Relaxed crystal structures

TiO2 (I4/mmm), relaxed in HSE06:
{"group": "I4/mmm", "cell": {"a": 8.672, "c": 3.749}, "sites": [["Ti", "8i", 0.2905, 0, 0], ["O", "8h", 0.1594, 0.1594, 0], ["O", "8j", 0.1513, 0.5, 0]]}

TiO2 (C2/m), relaxed in HSE06:
{"group": "C2/m", "cell": {"a": 12.166, "b": 3.736, "c": 13.158, "beta": 108.85}, "sites": [["Ti", "4i", 0.7311, 0, 0.3906], ["Ti", "4i", 0.0328, 0, 0.397], ["Ti", "4i", 0.6424, 0, 0.1021], ["Ti", "4i", 0.9349, 0, 0.109], ["O", "4i", 0.6905, 0, 0.2498], ["O", "4i", 0.9822, 0, 0.2495], ["O", "4i", 0.8976, 0, 0.4323], ["O", "4i", 0.5714, 0, 0.4014], ["O", "4i", 0.2134, 0, 0.4235], ["O", "4i", 0.7788, 0, 0.0838], ["O", "4i", 0.4486, 0, 0.0739], ["O", "4i", 0.0992, 0, 0.0819]]}

Na2Ti2O5 (C2/m), relaxed in HSE06:
{"group": "C2/m", "cell": {"a": 11.733, "b": 3.673, "c": 7.914, "beta": 127.61}, "sites": [["Na", "4i", 0.5994, 0, 0.2975], ["Ti", "4i", 0.1893, 0, 0.0846], ["O", "2a", 0, 0, 0], ["O", "4i", 0.3319, 0, 0.0191], ["O", "4i", 0.2805, 0, 0.3504]]}

TiO2 (C2/m), relaxed in r2SCANh:
{"group": "C2/m", "cell": {"a": 12.165, "b": 3.739, "c": 13.152, "beta": 108.86}, "sites": [["Ti", "4i", 0.7313, 0, 0.3912], ["Ti", "4i", 0.0324, 0, 0.3965], ["Ti", "4i", 0.6418, 0, 0.1022], ["Ti", "4i", 0.9343, 0, 0.1079], ["O", "4i", 0.6899, 0, 0.2496], ["O", "4i", 0.9828, 0, 0.2492], ["O", "4i", 0.8972, 0, 0.4321], ["O", "4i", 0.5711, 0, 0.4019], ["O", "4i", 0.2137, 0, 0.4239], ["O", "4i", 0.7786, 0, 0.083], ["O", "4i", 0.4492, 0, 0.0741], ["O", "4i", 0.0994, 0, 0.0808]]}
